Relaxed structures from a DFT study of P on N's site at the threading screw (c-type) dislocation in GaN (P63mc)

They can include metastable forms and reference structures, such as a clean host or a free molecule. Learned potentials proposed many of the starting structures, and made any amorphous part.

The defect in the dipole's cell (Ga336N335P), relaxed in r2SCAN:
672
Lattice="17.5781 -19.2567 2.5678 20.6375 19.2567 -2.5087 0 0 10.3674" pbc="T T T"
N 15.401 13.27 -1.413
N 16.974 10.518 -1.349
N 23.316 10.561 -1.303
N 24.897 13.333 -1.291
N 20.145 10.543 -1.248
N 18.56 13.297 -1.2
N 21.728 13.319 -1.165
N 20.133 16.075 -0.954
N 23.298 16.093 -0.992
Ga 13.748 8.686 -0.925
Ga 26.517 8.739 -0.882
Ga 15.353 11.429 -0.814
Ga 15.342 5.942 -0.662
Ga 24.926 5.987 -0.666
Ga 16.943 8.689 -0.69
Ga 23.33 8.726 -0.664
Ga 24.924 11.481 -0.73
Ga 20.138 8.709 -0.6
Ga 18.541 11.445 -0.627
Ga 21.734 11.465 -0.599
Ga 16.947 14.187 -0.588
Ga 18.541 5.956 -0.51
Ga 21.733 5.975 -0.509
Ga 20.135 14.204 -0.467
Ga 23.324 14.222 -0.51
Ga 16.95 3.21 -0.327
Ga 20.141 3.221 -0.276
Ga 23.325 3.243 -0.344
Ga 18.541 16.949 -0.252
N 4.244 3.24 -0.247
Ga 21.714 16.963 -0.227
Ga 12.194 0.463 0.021
Ga 15.381 0.467 -0.007
Ga 18.564 0.469 0.006
Ga 21.738 0.48 0.016
Ga 24.889 0.518 -0.002
N 7.49 3.228 0.06
N 32.821 3.28 0.064
N 9.26 0.39 0.234
Ga 2.628 2.288 0.236
Ga 17.006 -2.282 0.326
Ga 23.389 -2.26 0.389
Ga 5.824 2.286 0.355
Ga 34.431 2.274 0.422
N 28.274 -3.189 0.476
Ga 13.823 -2.279 0.485
P 30.308 0.599 0.482
N 9.048 5.945 0.501
N 31.246 6.045 0.498
Ga 26.604 -2.204 0.614
N 29.573 3.457 0.645
N 10.616 8.695 0.689
N 29.649 8.763 0.747
Ga 24.983 -5.009 0.78
N 8.946 -3.138 0.779
N 10.734 3.211 0.806
N 7.429 -5.915 0.922
Ga 12.242 -5.014 0.913
Ga 10.632 -2.237 0.94
Ga 9.046 2.384 0.872
Ga 7.389 5.029 0.873
Ga 32.887 5.1 0.876
N 28.006 6.046 0.936
Ga 31.221 2.65 0.961
N 12.217 5.939 0.967
N 13.789 8.688 1.03
Ga 10.649 -7.757 1.149
Ga 26.561 -7.796 1.076
N 31.438 -3.222 1.104
Ga 8.981 7.773 1.147
N 26.462 8.767 1.072
N 15.39 11.429 1.139
Ga 28.153 -5.024 1.176
N 24.889 11.511 1.225
N 5.814 -3.159 1.316
Ga 29.663 5.171 1.346
N 15.367 5.915 1.294
N 24.89 5.967 1.288
N 16.962 8.679 1.264
N 23.306 8.727 1.29
N 18.554 11.454 1.326
Ga 29.738 -7.808 1.432
Ga 9.061 -4.976 1.367
N 13.793 3.134 1.436
N 26.413 3.197 1.367
Ga 10.578 5.02 1.389
N 18.545 5.93 1.444
N 21.719 5.952 1.444
N 20.135 8.703 1.353
N 21.723 11.48 1.354
N 16.98 14.209 1.364
N 23.305 14.258 1.444
Ga 7.475 -7.76 1.503
N 34.552 -3.192 1.5
Ga 29.828 -2.283 1.515
Ga 12.16 7.78 1.53
N 20.139 14.233 1.486
Ga 31.349 -5.077 1.649
N 16.961 3.164 1.629
N 23.278 3.197 1.613
Ga 28.089 7.857 1.558
Ga 13.754 10.526 1.633
N 7.162 -0.368 1.663
N 20.131 3.181 1.679
Ga 26.512 10.589 1.722
N 18.555 16.99 1.702
N 21.714 17.003 1.728
Ga 5.875 -5.025 1.786
N 4.169 -0.389 1.806
N 30.148 -0.368 1.816
N 33.037 -0.374 1.835
Ga 26.522 5.058 1.831
Ga 15.344 7.775 1.832
Ga 15.369 13.244 1.82
Ga 7.397 -2.249 1.89
N 1.042 -0.411 1.852
N 36.126 -0.416 1.912
N 15.404 0.395 1.949
Ga 27.763 1.892 1.904
Ga 13.747 5.023 1.865
Ga 24.924 7.818 1.853
Ga 16.951 10.517 1.882
Ga 23.332 10.563 1.928
Ga 24.925 13.328 1.938
N 12.245 0.29 1.976
N 18.57 0.418 1.962
N 21.73 0.426 1.973
N 24.86 0.417 1.961
Ga 18.543 7.786 1.993
Ga 21.735 7.806 2.001
Ga 20.141 10.541 1.983
Ga 18.548 13.274 2.029
Ga 32.952 -2.297 2.128
Ga 12.223 2.219 2.053
Ga 16.945 5.039 2.095
Ga 23.327 5.069 2.086
Ga 21.735 13.3 2.066
Ga 4.252 -2.278 2.188
N 2.619 2.353 2.192
Ga 20.138 5.051 2.162
Ga 23.323 16.059 2.236
N 15.383 -16.034 2.332
N 18.604 -16.023 2.259
N 17.011 -2.335 2.281
N 20.198 -2.329 2.265
N 23.391 -2.329 2.348
Ga 8.803 0.345 2.31
Ga 15.373 2.287 2.317
Ga 24.86 2.327 2.286
N 5.802 2.381 2.304
Ga 20.133 16.036 2.275
N 13.834 -2.357 2.436
Ga 18.549 2.299 2.398
Ga 21.719 2.309 2.4
N 34.444 2.354 2.387
N 17 -13.288 2.516
N 20.208 -13.285 2.516
N 18.61 -5.07 2.488
N 21.805 -5.07 2.535
N 18.607 -10.548 2.613
N 17.012 -7.806 2.636
N 20.209 -7.809 2.62
N 15.419 -5.073 2.589
N 26.618 -2.342 2.586
Ga 2.612 0.463 2.592
Ga 5.719 0.475 2.586
N 13.81 -13.255 2.672
N 23.42 -13.293 2.693
N 15.411 -10.536 2.694
N 21.811 -10.549 2.686
N 25 -5.06 2.735
Ga 16.993 -0.452 2.702
Ga 20.154 -0.448 2.706
Ga 23.303 -0.44 2.745
Ga 34.582 0.446 2.698
Ga 37.691 0.455 2.671
Ga 17.009 -16.974 2.813
N 13.818 -7.799 2.803
N 23.408 -7.807 2.755
Ga 13.839 -0.456 2.754
Ga 26.433 -0.435 2.783
Ga 31.654 0.617 2.766
N 8.961 2.271 2.829
N 7.418 5.058 2.827
N 32.86 5.126 2.836
N 25.011 -10.559 2.915
N 12.212 -10.502 2.922
N 12.231 -5.081 2.865
N 10.677 -2.416 2.9
N 31.253 2.504 2.869
N 26.596 -7.811 3.03
Ga 18.608 -3.202 2.981
Ga 21.786 -3.199 3.017
Ga 4.201 3.212 2.979
Ga 15.416 -14.222 3.144
Ga 18.604 -14.221 3.068
N 10.609 -7.753 3.106
N 28.191 -5.073 3.13
Ga 15.44 -3.205 3.071
Ga 10.714 -0.531 3.109
N 9.027 7.76 3.105
Ga 21.789 -14.222 3.151
Ga 17.015 -11.467 3.247
Ga 20.198 -11.467 3.245
Ga 17.025 -5.956 3.209
Ga 20.202 -5.955 3.185
Ga 24.974 -3.18 3.187
Ga 18.611 -8.712 3.262
Ga 21.792 -8.711 3.325
Ga 23.382 -5.95 3.31
N 9.007 -4.98 3.328
Ga 7.374 3.178 3.273
Ga 32.926 3.28 3.332
N 29.619 5.083 3.304
Ga 23.379 -11.473 3.404
Ga 13.835 -11.438 3.402
Ga 15.432 -8.706 3.35
N 29.782 -7.809 3.389
Ga 13.854 -5.961 3.39
Ga 12.3 -3.232 3.368
N 10.624 4.967 3.35
Ga 24.968 -8.721 3.535
N 7.426 -7.736 3.461
N 29.885 -2.475 3.453
N 12.202 7.745 3.488
N 28.059 7.825 3.514
Ga 12.243 -8.677 3.581
Ga 26.547 -5.964 3.594
N 31.413 -5.099 3.599
N 13.79 10.516 3.589
Ga 10.656 -11.41 3.698
Ga 10.653 -5.918 3.733
N 5.84 -4.971 3.744
Ga 28.15 -3.233 3.672
Ga 8.976 5.92 3.725
Ga 31.283 5.976 3.725
N 26.483 10.58 3.677
N 7.426 -2.165 3.849
N 27.953 2.225 3.795
Ga 29.609 3.227 3.844
N 13.793 4.982 3.822
N 26.461 5.046 3.785
N 15.377 7.756 3.788
N 24.895 7.806 3.808
N 16.971 10.521 3.834
N 15.387 13.278 3.771
Ga 9.059 -8.669 3.91
Ga 28.146 -8.723 3.86
N 18.555 7.772 3.946
Ga 10.569 8.688 3.917
N 20.144 10.543 3.936
N 23.314 10.563 3.881
N 24.894 13.336 3.894
Ga 29.744 -5.976 4.01
Ga 9.077 -3.156 3.984
Ga 29.784 -0.642 3.983
N 12.238 2.176 3.997
Ga 10.561 3.135 3.999
N 16.965 5.008 4.049
N 23.305 5.038 4.041
N 21.727 7.791 3.954
Ga 29.697 8.74 3.974
N 18.557 13.296 3.981
N 21.725 13.321 4.02
N 32.999 -2.277 4.069
N 4.253 -2.228 4.144
N 20.139 5.024 4.116
Ga 7.475 -5.916 4.151
N 24.858 2.274 4.239
Ga 12.151 5.925 4.195
Ga 28.095 5.997 4.171
N 20.121 16.078 4.231
N 23.292 16.095 4.193
Ga 31.394 -3.311 4.333
N 15.379 2.246 4.271
Ga 13.748 8.687 4.258
Ga 26.513 8.743 4.305
N 18.553 2.263 4.352
N 21.719 2.272 4.354
Ga 15.348 11.433 4.369
Ga 5.895 -3.169 4.542
N 2.646 0.503 4.545
N 5.847 0.537 4.518
Ga 15.342 5.943 4.522
Ga 24.92 5.988 4.514
Ga 16.942 8.691 4.494
Ga 23.329 8.727 4.52
Ga 24.921 11.484 4.455
N 37.681 0.493 4.626
Ga 26.489 3.251 4.56
Ga 20.137 8.709 4.584
Ga 18.541 11.444 4.556
Ga 21.732 11.466 4.585
Ga 16.944 14.181 4.59
Ga 34.535 -3.249 4.719
N 13.771 -0.506 4.71
N 16.97 -0.49 4.657
N 20.147 -0.485 4.66
N 23.298 -0.484 4.698
N 26.368 -0.509 4.736
N 31.349 0.384 4.669
N 34.514 0.478 4.656
Ga 13.739 3.197 4.659
Ga 18.54 5.958 4.674
Ga 21.732 5.975 4.674
Ga 20.131 14.205 4.717
Ga 23.321 14.224 4.674
N 17.009 -16.913 4.77
Ga 28 0.476 4.83
Ga 23.315 3.243 4.85
N 18.593 -3.227 4.936
Ga 7.504 -0.401 4.904
N 4.246 3.24 4.936
Ga 16.948 3.211 4.857
Ga 20.136 3.223 4.91
Ga 18.522 16.944 4.936
N 18.602 -14.172 5.023
N 15.389 -3.227 5.027
N 21.793 -3.228 4.974
Ga 4.258 -0.448 5.042
Ga 21.705 16.963 4.958
N 15.405 -14.17 5.1
N 21.797 -14.167 5.104
N 20.205 -5.966 5.139
N 24.998 -3.231 5.148
Ga 1.063 -0.463 5.086
Ga 32.931 -0.539 5.097
N 10.46 -0.402 5.089
N 17.004 -11.437 5.201
N 20.204 -11.438 5.198
N 18.606 -8.702 5.215
N 17.002 -5.962 5.163
Ga 36.104 -0.484 5.153
Ga 12.193 0.464 5.205
Ga 15.379 0.468 5.178
Ga 18.559 0.47 5.192
Ga 21.723 0.483 5.208
Ga 24.863 0.512 5.202
N 7.491 3.227 5.244
N 15.405 -8.693 5.304
N 21.808 -8.708 5.279
N 13.794 -5.952 5.346
N 23.408 -5.972 5.267
N 12.163 -3.198 5.331
N 32.849 3.233 5.272
N 23.404 -11.455 5.357
N 13.808 -11.417 5.357
N 9.259 0.39 5.42
Ga 2.633 2.288 5.421
Ga 18.605 -16.046 5.487
N 12.198 -8.682 5.537
N 25.004 -8.731 5.49
Ga 17.003 -2.282 5.511
Ga 20.186 -2.28 5.493
Ga 5.825 2.286 5.539
Ga 15.427 -16.048 5.551
N 26.598 -5.982 5.552
N 28.201 -3.215 5.628
Ga 23.367 -2.27 5.571
Ga 34.482 2.26 5.608
Ga 17.014 -13.295 5.745
Ga 20.193 -13.295 5.746
N 10.606 -11.432 5.655
N 10.588 -5.921 5.692
Ga 18.607 -5.033 5.719
Ga 13.822 -2.278 5.669
N 9.048 5.941 5.684
N 31.244 5.982 5.679
Ga 18.606 -10.541 5.843
N 28.193 -8.739 5.817
Ga 15.424 -5.031 5.82
Ga 21.789 -5.033 5.765
Ga 26.533 -2.248 5.809
N 29.606 3.21 5.825
Ga 13.846 -13.267 5.908
Ga 23.372 -13.306 5.92
Ga 15.428 -10.53 5.927
Ga 21.789 -10.545 5.916
N 9.017 -8.679 5.866
Ga 17.018 -7.784 5.868
Ga 20.2 -7.788 5.85
Ga 31.276 2.261 5.87
N 10.615 8.687 5.873
N 29.655 8.743 5.93
Ga 13.833 -7.778 6.035
Ga 23.383 -7.793 5.984
N 29.788 -5.97 5.968
Ga 24.966 -5.029 5.965
N 8.944 -3.136 5.963
N 10.735 3.209 5.99
Ga 24.972 -10.565 6.142
N 7.427 -5.913 6.107
Ga 12.241 -5.013 6.098
Ga 10.631 -2.237 6.125
Ga 9.046 2.383 6.056
Ga 7.389 5.027 6.057
Ga 32.881 5.041 6.08
N 28.061 5.976 6.121
Ga 12.239 -10.523 6.153
N 12.218 5.935 6.151
N 13.791 8.68 6.214
Ga 10.648 -7.755 6.334
Ga 26.555 -7.806 6.256
Ga 28.127 -5.048 6.346
N 31.407 -3.206 6.262
Ga 8.979 7.768 6.331
N 26.483 8.739 6.259
N 15.395 11.414 6.321
N 16.966 8.672 6.447
N 24.897 11.501 6.409
N 5.811 -3.157 6.501
N 26.507 3.167 6.51
Ga 29.714 5.037 6.493
N 15.37 5.911 6.478
N 24.906 5.953 6.47
N 20.141 8.696 6.537
N 23.315 8.719 6.474
N 18.561 11.443 6.509
N 21.728 11.476 6.538
N 16.994 14.182 6.543
Ga 29.736 -7.807 6.615
Ga 9.06 -4.974 6.551
Ga 29.705 -2.346 6.596
N 13.797 3.132 6.62
Ga 10.579 5.018 6.573
N 18.552 5.925 6.628
N 21.732 5.942 6.629
N 23.309 14.255 6.628
Ga 7.473 -7.758 6.688
N 34.54 -3.199 6.673
Ga 12.16 7.775 6.714
Ga 28.113 7.812 6.737
N 20.143 14.23 6.67
Ga 31.331 -5.064 6.838
N 7.159 -0.367 6.849
N 28.245 0.342 6.797
N 16.969 3.161 6.814
N 23.336 3.179 6.805
Ga 13.757 10.517 6.817
N 20.152 3.175 6.865
Ga 26.521 10.572 6.904
N 18.552 16.985 6.889
N 21.716 17.003 6.911
Ga 5.874 -5.024 6.971
N 1.022 -0.41 7.04
N 4.162 -0.388 6.991
Ga 28.169 2.299 6.984
Ga 13.749 5.021 7.049
Ga 26.535 5.047 7.003
Ga 15.347 7.771 7.016
Ga 24.933 7.808 7.038
Ga 15.379 13.227 7.002
Ga 7.395 -2.248 7.074
N 29.519 -0.381 7.096
N 32.886 -0.426 7.058
N 36.069 -0.42 7.109
N 15.41 0.393 7.133
N 18.584 0.417 7.147
Ga 16.956 10.509 7.066
Ga 23.336 10.557 7.111
Ga 24.929 13.321 7.121
N 12.247 0.288 7.16
N 21.77 0.423 7.162
N 24.981 0.409 7.163
Ga 12.226 2.217 7.237
Ga 18.547 7.781 7.177
Ga 21.742 7.798 7.185
Ga 20.147 10.533 7.167
Ga 18.559 13.26 7.213
Ga 21.739 13.297 7.249
Ga 32.923 -2.348 7.302
Ga 16.949 5.036 7.279
Ga 20.147 5.046 7.347
Ga 23.342 5.057 7.273
N 18.612 -16.02 7.442
Ga 4.248 -2.277 7.372
N 20.203 -2.327 7.449
N 2.615 2.353 7.377
Ga 23.324 16.058 7.42
N 15.405 -16.025 7.509
N 17.013 -2.336 7.465
N 23.402 -2.326 7.529
Ga 8.802 0.345 7.495
Ga 15.378 2.286 7.501
Ga 24.955 2.317 7.472
N 5.8 2.381 7.488
Ga 20.136 16.035 7.458
N 13.834 -2.359 7.62
Ga 18.562 2.298 7.582
Ga 21.753 2.307 7.584
N 34.442 2.333 7.565
N 17.001 -13.286 7.7
N 20.209 -13.284 7.7
N 18.61 -5.069 7.672
N 21.804 -5.065 7.72
N 18.606 -10.547 7.797
N 17.01 -7.808 7.82
N 20.208 -7.807 7.804
N 15.418 -5.075 7.773
N 26.628 -2.347 7.788
Ga 31.288 0.39 7.799
Ga 2.6 0.463 7.776
Ga 5.714 0.476 7.77
N 13.799 -13.277 7.864
N 23.419 -13.296 7.876
N 15.405 -10.543 7.88
N 21.81 -10.549 7.87
N 23.406 -7.808 7.939
N 24.997 -5.059 7.923
Ga 13.842 -0.458 7.938
Ga 17.002 -0.453 7.886
Ga 20.178 -0.446 7.89
Ga 23.369 -0.434 7.919
Ga 34.477 0.431 7.867
Ga 37.656 0.452 7.853
N 31.235 2.28 7.904
Ga 17.022 -16.973 7.997
N 13.813 -7.806 7.987
N 12.231 -5.084 8.05
Ga 26.6 -0.422 7.962
N 8.961 2.271 8.013
N 7.417 5.058 8.01
N 32.837 5.061 8.029
N 25.007 -10.569 8.098
N 12.204 -10.523 8.108
N 10.677 -2.418 8.085
N 26.583 -7.839 8.211
Ga 18.612 -3.2 8.165
Ga 21.795 -3.191 8.203
Ga 4.198 3.212 8.164
Ga 15.42 -14.223 8.331
Ga 18.606 -14.22 8.253
Ga 21.788 -14.223 8.335
N 10.608 -7.761 8.29
N 28.16 -5.162 8.302
Ga 15.441 -3.206 8.255
Ga 10.714 -0.532 8.292
N 9.026 7.761 8.288
Ga 17.014 -11.467 8.432
Ga 20.197 -11.466 8.429
Ga 18.61 -8.711 8.446
Ga 17.025 -5.957 8.393
Ga 20.202 -5.952 8.369
Ga 24.981 -3.174 8.377
N 29.646 5.072 8.44
Ga 15.43 -8.711 8.535
Ga 21.79 -8.711 8.509
Ga 23.378 -5.949 8.495
N 9.008 -4.984 8.512
N 29.851 -2.72 8.502
Ga 7.373 3.178 8.456
Ga 32.846 3.17 8.457
N 10.623 4.967 8.534
Ga 13.829 -11.456 8.588
Ga 23.375 -11.477 8.588
N 29.783 -7.829 8.571
N 7.431 -7.746 8.645
Ga 13.852 -5.966 8.574
Ga 12.3 -3.235 8.552
Ga 24.958 -8.734 8.72
N 12.201 7.745 8.672
N 28.068 7.814 8.692
Ga 12.239 -8.691 8.764
Ga 26.519 -6.004 8.786
N 31.422 -5.131 8.788
N 13.792 10.514 8.774
Ga 10.651 -11.45 8.879
Ga 10.653 -5.924 8.916
N 5.843 -4.975 8.928
Ga 28.113 -3.358 8.87
N 27.991 2.315 8.916
Ga 8.975 5.92 8.909
Ga 31.286 5.974 8.909
N 26.487 10.575 8.858
Ga 28.143 -8.733 9.043
N 7.427 -2.167 9.033
Ga 29.388 -0.981 8.997
N 13.793 4.981 9.006
N 26.467 5.045 8.961
N 15.377 7.755 8.972
N 24.898 7.804 8.991
Ga 9.062 -8.684 9.093
Ga 29.648 3.275 9.125
N 18.556 7.771 9.129
N 21.728 7.791 9.138
Ga 10.569 8.689 9.101
Ga 29.747 -6.001 9.193
Ga 9.078 -3.159 9.167
N 33.022 -2.364 9.243
N 12.238 2.176 9.181
Ga 10.56 3.134 9.182
N 16.966 5.007 9.233
N 23.308 5.04 9.225
Ga 29.7 8.736 9.157
Ga 7.476 -5.923 9.334
N 4.254 -2.229 9.328
N 20.141 5.023 9.3
Ga 28.104 5.989 9.348
N 24.883 2.287 9.421
Ga 12.15 5.925 9.379
Ga 31.378 -3.336 9.525
N 15.379 2.245 9.454
N 18.556 2.262 9.535
N 21.726 2.272 9.535
Ga 5.895 -3.172 9.725
N 31.171 -0.228 9.67
N 2.642 0.503 9.727
N 5.846 0.537 9.702
N 16.974 -0.49 9.839
N 20.156 -0.484 9.842
N 34.467 0.478 9.816
N 37.668 0.493 9.805
Ga 13.739 3.197 9.842
Ga 26.518 3.264 9.775
Ga 34.554 -3.29 9.909
N 13.773 -0.506 9.894
N 23.322 -0.48 9.867
N 26.48 -0.415 9.948
N 17.001 -16.917 9.954
N 18.599 -3.226 10.12
Ga 7.504 -0.401 10.086
Ga 28.075 0.717 10.097
N 18.599 -14.174 10.207
N 15.391 -3.228 10.21
N 21.809 -3.222 10.159
Ga 32.958 -0.626 10.232
Ga 4.256 -0.448 10.224
N 15.4 -14.185 10.286
N 21.796 -14.167 10.288
N 17.004 -5.964 10.347
N 20.21 -5.964 10.323
N 25.04 -3.198 10.338
Ga 1.056 -0.461 10.265
Ga 36.085 -0.478 10.323
N 10.461 -0.402 10.271
N 17.002 -11.442 10.385
N 20.204 -11.438 10.382
N 18.607 -8.703 10.399
N 23.404 -11.453 10.542
N 13.801 -11.44 10.542
N 15.403 -8.7 10.488
N 21.812 -8.704 10.463
N 13.796 -5.953 10.53
N 23.421 -5.96 10.451
N 12.165 -3.199 10.515
Ga 15.411 -16.064 10.741
Ga 18.598 -16.05 10.671
N 12.201 -8.685 10.719
N 25.008 -8.726 10.677
N 26.612 -5.97 10.744
Ga 20.194 -2.279 10.676
N 10.612 -11.437 10.833
Ga 17.008 -13.301 10.928
Ga 20.19 -13.295 10.929
N 10.59 -5.923 10.875
Ga 18.609 -5.033 10.902
Ga 21.796 -5.028 10.948
Ga 18.604 -10.543 11.027
N 9.02 -8.683 11.049
N 28.193 -8.738 11.001
Ga 20.202 -7.787 11.034
Ga 15.426 -5.032 11.003
Ga 13.826 -13.301 11.084
Ga 23.372 -13.305 11.104
Ga 15.422 -10.542 11.108
Ga 21.789 -10.543 11.1
Ga 17.017 -7.787 11.051
Ga 13.834 -7.779 11.218
Ga 23.388 -7.785 11.168
N 29.795 -5.973 11.153
Ga 24.973 -10.561 11.327
Ga 12.24 -10.526 11.334
